Relaxed point defects in Sc8C2N3 (C2/m)

Each is one defect in a periodic cell, named by the atoms that it adds and removes. Nearby atoms may have rearranged, and its site needn't be the most stable one. Unless it was free, the lattice is the bulk crystal's, which may come from another functional.

One Sc vacancy (C12N18Sc47, net moment 1.7 μB), relaxed in r2SCAN:
77
Lattice="-11.2872 0 -0.0023 -7.5861 0 -10.6421 -5.6436 -9.7933 -0.0011" pbc="T T T"
N -18.883 -6.561 -10.638
N -13.239 -3.232 -10.636
N -18.844 0 -10.632
Sc -17.927 -4.935 -9.251
Sc -9.389 0 -9.267
Sc -12.264 -8.267 -9.221
Sc -17.956 -8.057 -9.223
Sc -20.641 -6.571 -9.241
Sc -15.099 -6.528 -9.156
Sc -12.283 -4.859 -9.25
Sc -9.456 -3.265 -9.155
Sc -14.997 -3.223 -9.24
Sc -12.313 -1.736 -9.222
Sc -17.908 -1.526 -9.222
N -14.178 -8.152 -7.989
C -16.942 -6.501 -7.973
C -11.32 -6.547 -8.01
N -19.78 -4.87 -7.984
N -14.136 -4.923 -7.983
C -11.298 -3.292 -7.972
C -16.964 -3.246 -8.012
N -8.534 -1.641 -7.988
C -11.366 0 -8.029
N -19.701 -8.004 -7.903
N -14.058 -1.789 -7.902
C -5.825 0 -7.829
Sc -13.306 0 -6.965
Sc -10.323 -8.135 -6.783
Sc -13.183 -6.564 -6.82
Sc -7.539 -3.229 -6.818
Sc -15.967 -1.659 -6.784
Sc -16.026 -8.226 -6.726
Sc -18.9 -6.49 -6.678
Sc -10.346 -4.973 -6.72
Sc -15.989 -4.821 -6.721
Sc -13.257 -3.303 -6.677
Sc -10.382 -1.567 -6.725
Sc -7.657 0 -6.683
N -9.433 -6.512 -5.313
N -15.077 -3.281 -5.314
N -9.479 0 -5.323
Sc -11.236 -6.531 -3.961
Sc -5.592 -3.262 -3.96
Sc -11.262 0 -3.965
Sc -14.173 -8.227 -3.931
Sc -8.511 -8.094 -3.939
Sc -8.516 -4.962 -3.926
Sc -14.159 -4.831 -3.927
Sc -14.155 -1.7 -3.94
Sc -8.53 -1.566 -3.93
Sc -5.684 0 -3.851
Sc -16.967 -6.523 -3.833
Sc -11.324 -3.27 -3.832
N -16.016 -8.163 -2.669
N -10.371 -8.167 -2.672
C -13.197 -6.534 -2.691
N -10.37 -4.901 -2.66
N -4.726 -4.892 -2.659
C -7.554 -3.259 -2.69
N -10.372 -1.631 -2.668
N -4.728 -1.627 -2.67
C -13.197 0 -2.685
C -7.535 -6.529 -2.635
C -13.179 -3.264 -2.636
C -7.538 0 -2.62
Sc -15.059 -6.523 -1.502
Sc -9.415 -3.27 -1.501
Sc -3.75 0 -1.516
Sc -6.569 -8.224 -1.4
Sc -12.225 -8.083 -1.426
Sc -9.492 -6.539 -1.386
Sc -12.225 -4.972 -1.402
Sc -6.581 -4.822 -1.401
Sc -3.848 -3.254 -1.385
Sc -6.582 -1.71 -1.425
Sc -12.212 -1.569 -1.401
Sc -9.502 0 -1.394

One N vacancy (C12N17Sc48), relaxed in r2SCAN:
77
Lattice="-11.2872 0 -0.0023 -7.5861 0 -10.6421 -5.6436 -9.7933 -0.0011" pbc="T T T"
Sc -20.665 -6.522 -9.263
Sc -15.021 -3.271 -9.262
Sc -12.268 -8.162 -9.189
Sc -17.956 -8.092 -9.244
Sc -15.103 -6.542 -9.156
Sc -17.944 -4.972 -9.244
Sc -12.3 -4.821 -9.243
Sc -9.46 -3.252 -9.155
Sc -12.312 -1.702 -9.242
Sc -17.911 -1.631 -9.19
Sc -15.126 0 -9.16
Sc -9.472 0 -9.201
N -19.801 -8.165 -7.984
N -14.153 -8.162 -7.978
C -16.963 -6.531 -7.964
C -11.345 -6.529 -7.996
N -14.154 -4.9 -7.982
N -8.511 -4.893 -7.981
C -16.989 -3.264 -7.997
C -11.32 -3.263 -7.962
N -14.157 -1.628 -7.983
N -8.51 -1.631 -7.976
C -11.339 0 -8
C -5.692 0 -7.967
Sc -13.205 -6.514 -6.795
Sc -7.562 -3.28 -6.794
Sc -13.209 0 -6.808
Sc -16.014 -8.221 -6.703
Sc -10.355 -8.093 -6.708
Sc -18.923 -6.53 -6.701
Sc -10.359 -4.958 -6.717
Sc -16.003 -4.835 -6.718
Sc -13.279 -3.263 -6.699
Sc -15.998 -1.701 -6.709
Sc -10.37 -1.572 -6.702
Sc -7.639 0 -6.703
N -9.437 -6.53 -5.322
N -15.08 -3.263 -5.323
N -9.437 0 -5.322
Sc -14.146 -8.221 -3.944
Sc -8.518 -8.093 -3.937
Sc -16.955 -6.514 -3.852
Sc -11.238 -6.53 -3.946
Sc -8.514 -4.958 -3.927
Sc -14.158 -4.835 -3.928
Sc -11.312 -3.28 -3.851
Sc -5.594 -3.263 -3.945
Sc -14.162 -1.701 -3.938
Sc -8.503 -1.572 -3.943
Sc -11.234 0 -3.941
Sc -5.665 0 -3.836
N -16.007 -8.162 -2.669
N -10.36 -8.165 -2.663
C -13.197 -6.531 -2.683
N -16.006 -4.9 -2.664
N -10.363 -4.893 -2.663
C -7.554 -3.263 -2.682
N -10.364 -1.631 -2.668
N -4.716 -1.628 -2.662
C -13.181 0 -2.677
C -7.528 -6.529 -2.649
C -13.171 -3.264 -2.65
C -7.534 0 -2.645
Sc -6.606 -8.162 -1.455
Sc -15.057 -6.542 -1.49
Sc -9.414 -3.252 -1.489
Sc -12.249 -1.631 -1.456
Sc -3.748 0 -1.484
Sc -12.205 -8.092 -1.403
Sc -9.495 -6.522 -1.384
Sc -12.216 -4.972 -1.403
Sc -6.573 -4.821 -1.402
Sc -3.852 -3.271 -1.383
Sc -6.561 -1.702 -1.402
Sc -9.402 0 -1.444
N -11.287 -6.529 -0.002
N -5.644 -3.265 -0.001
